Relaxed structures: MgS0.0625Te0.9375/CdTe on CdTe(001)

Each layer is strained to the substrate's lattice, and an alloy is one quasirandom cell.

A superlattice of the two layers (Cd24Mg24S2Te46), relaxed in r2SCAN:
96
Lattice="9.232 0 0 0 9.232 0 0 0 38.2292" pbc="T T T"
Mg 0.02 4.616 0.758
Mg 4.59 4.616 0.752
Mg 0.2 0 0.921
Mg 4.418 0 0.924
S 2.309 0 2.312
Te 6.925 0 2.255
Te 2.307 4.616 2.343
Te 6.921 4.616 2.295
Mg 2.309 2.118 3.699
Mg 2.309 7.114 3.699
Mg 6.924 2.291 3.84
Mg 6.924 6.942 3.84
Te 0.039 2.28 5.348
Te 4.578 2.279 5.349
Te 0.039 6.952 5.348
Te 4.578 6.953 5.349
Mg 0.017 4.616 6.911
Mg 4.6 4.616 6.912
Mg 4.619 0 6.958
Mg 9.228 0 6.957
Te 2.307 0 8.519
Te 6.924 0 8.532
Te 2.309 4.616 8.51
Te 6.925 4.616 8.52
Mg 2.308 2.31 10.084
Mg 6.925 2.292 10.131
Mg 2.308 6.922 10.085
Mg 6.925 6.94 10.132
Te 0.029 2.268 11.691
Te 4.588 2.267 11.69
Te 0.029 6.963 11.691
Te 4.588 6.965 11.69
Mg 0.019 4.616 13.199
Mg 4.591 4.616 13.194
Mg 0.19 0 13.343
Mg 4.427 0 13.345
S 2.308 0 14.722
Te 6.924 0 14.693
Te 6.921 4.616 14.735
Te 2.307 4.616 14.779
Mg 2.308 2.108 16.113
Mg 2.308 7.123 16.112
Mg 6.924 2.289 16.276
Mg 6.924 6.943 16.276
Te 0.047 2.276 17.757
Te 4.569 2.276 17.757
Te 0.047 6.956 17.757
Te 4.569 6.956 17.757
Cd 0.003 0 19.439
Cd 4.611 0 19.439
Cd 0.036 4.616 19.374
Cd 4.58 4.616 19.374
Te 6.924 4.616 20.988
Te 2.307 0 21.084
Te 6.923 0 21.066
Te 2.308 4.616 21.061
Cd 2.308 2.312 22.709
Cd 6.924 2.326 22.681
Cd 2.308 6.92 22.709
Cd 6.924 6.906 22.681
Te 4.623 2.314 24.337
Te 9.224 2.314 24.338
Te 4.623 6.918 24.338
Te 9.224 6.918 24.338
Cd 4.619 0 25.978
Cd 9.229 0 25.978
Cd 4.617 4.616 25.986
Cd 9.231 4.616 25.986
Te 2.308 0 27.623
Te 6.924 0 27.623
Te 2.308 4.616 27.625
Te 6.924 4.616 27.625
Cd 2.308 2.31 29.272
Cd 6.924 2.309 29.266
Cd 2.308 6.922 29.272
Cd 6.924 6.923 29.266
Te 4.621 2.315 30.913
Te 9.227 2.315 30.913
Te 4.621 6.917 30.913
Te 9.227 6.917 30.913
Cd 4.62 0 32.546
Cd 9.227 0 32.546
Cd 4.633 4.616 32.574
Cd 9.215 4.616 32.574
Te 2.307 0 34.171
Te 6.924 0 34.194
Te 2.308 4.616 34.189
Te 6.924 4.616 34.264
Cd 2.308 2.303 35.821
Cd 2.308 6.929 35.821
Cd 6.925 2.272 35.885
Cd 6.925 6.96 35.885
Te 0.034 2.258 37.506
Te 4.582 2.256 37.505
Te 0.034 6.974 37.507
Te 4.582 6.976 37.505
